Relaxed surfaces of Li2NbTaO4 (Pmma)

Miller indices refer to the conventional cell with roughly a = 10.7 Å, b = 2.9 Å, c = 5.0 Å. A slab's termination, or an adsorbate's site, needn't be the most stable one. Unless it was free, the lattice is the bulk crystal's, which may come from another functional.

A (100) slab (8 Li, 4 Nb, 16 O and 4 Ta atoms), relaxed in r2SCAN+rVV10:
32
Lattice="4.9778 0 0 0 5.7462 0 0 0 25.6658" pbc="T T F"
Li 0.05 0.188 7.728
Li 2.551 4.109 7.701
O 4.146 1.402 8.829
O 1.7 2.91 8.834
O 4.099 4.37 8.798
O 1.646 5.691 8.806
Ta 2.494 1.439 10.09
Nb 4.967 2.877 10.092
Nb 4.962 0.001 10.187
Ta 2.487 4.313 10.183
O 1.686 0.021 11.491
O 4.107 1.461 11.468
O 1.66 2.855 11.46
O 4.134 4.291 11.503
Li 2.47 1.446 12.784
Li 4.958 2.859 12.781
Li 2.508 4.319 12.882
Li 0.02 5.732 12.885
O 0.843 1.418 14.162
O 3.292 2.894 14.175
O 0.87 4.334 14.198
O 3.318 5.728 14.206
Ta 2.491 1.44 15.483
Nb 0.016 2.874 15.479
Nb 0.011 0.004 15.573
Ta 2.484 4.312 15.576
O 3.278 0.037 16.831
O 0.832 4.275 16.836
O 0.879 1.497 16.867
O 3.332 2.818 16.86
Li 4.928 3.061 17.937
Li 2.427 1.236 17.965

A (100) slab (4 Li, 2 Nb, 8 O and 2 Ta atoms), relaxed in r2SCAN+rVV10 with the first 8 atoms held:
16
Lattice="2.8731 0 0 0 4.9778 0 0 0 24.3217" pbc="T T F"
Ta 1.437 2.5 10.141
Nb 0 4.973 10.141
O 0 1.681 11.48
O 1.437 4.13 11.489
Li 0 0 12.833
Li 1.437 2.489 12.833
O 1.437 0.847 14.177
O 0 3.296 14.186
Li 1.437 2.493 7.488
Li 0 4.97 7.511
O 0 1.682 8.767
O 1.437 4.13 8.758
Nb 0 4.976 15.536
Ta 1.437 2.484 15.552
O 1.437 0.85 16.711
O 0 3.295 16.708

A (100) slab (16 Li, 8 Nb, 32 O and 8 Ta atoms), relaxed in r2SCAN+rVV10 with the first 24 atoms held:
64
Lattice="7.6024 0 0 -1.0839 7.5248 0 0 0 25.6658" pbc="T T F"
O 5.962 0.3 11.489
O 1.101 1.271 11.48
O 3.79 2.181 11.489
O 6.532 3.152 11.48
O 1.619 4.063 11.489
O 4.36 5.033 11.48
O -0.553 5.944 11.489
O 2.189 6.914 11.48
Li 0 0 12.833
Li 2.715 0.941 12.833
Li 5.431 1.881 12.833
Li 0.544 2.822 12.833
Li 3.259 3.762 12.833
Li 5.975 4.703 12.833
Li 1.088 5.644 12.833
Li 3.803 6.584 12.833
O 4.33 0.61 14.186
O 7.071 1.581 14.177
O 2.158 2.492 14.186
O 4.9 3.462 14.177
O -0.013 4.373 14.186
O 2.728 5.343 14.177
O 5.418 6.254 14.186
O 0.557 7.225 14.177
Li 2.758 0.795 7.702
Li 0.536 2.951 7.705
Li 4.868 3.395 7.908
Li 5.46 6.349 7.865
O 5.968 0.281 8.833
O 1.14 1.317 8.802
O 3.776 2.154 8.782
O 6.548 3.147 8.795
O 1.587 4.03 8.842
O 4.401 5.024 8.778
O -0.582 5.951 8.829
O 2.177 6.956 8.857
Nb 0.002 0.002 10.131
Nb 5.434 1.856 10.127
Nb 3.243 3.761 10.121
Ta 5.991 4.712 10.148
Nb 1.076 5.643 10.107
Ta 3.801 6.59 10.128
Ta 2.725 0.955 10.176
Ta 0.551 2.831 10.175
Nb 0.016 0.003 15.532
Ta 2.702 0.932 15.522
Nb 5.433 1.884 15.52
Ta 0.549 2.811 15.534
Nb 3.26 3.779 15.531
Ta 5.963 4.706 15.534
Nb 1.082 5.637 15.518
Ta 3.796 6.57 15.522
O 2.171 2.488 16.813
O -0.02 4.365 16.807
O 2.718 5.36 16.817
O 5.412 6.266 16.813
O 0.574 7.217 16.817
O 7.041 1.594 16.893
O 4.917 3.434 16.893
O 4.328 0.608 16.966
Li 6.1 0.225 17.783
Li 3.696 2.307 17.783
Li 6.598 3.229 17.809
Li 2.054 6.759 17.808
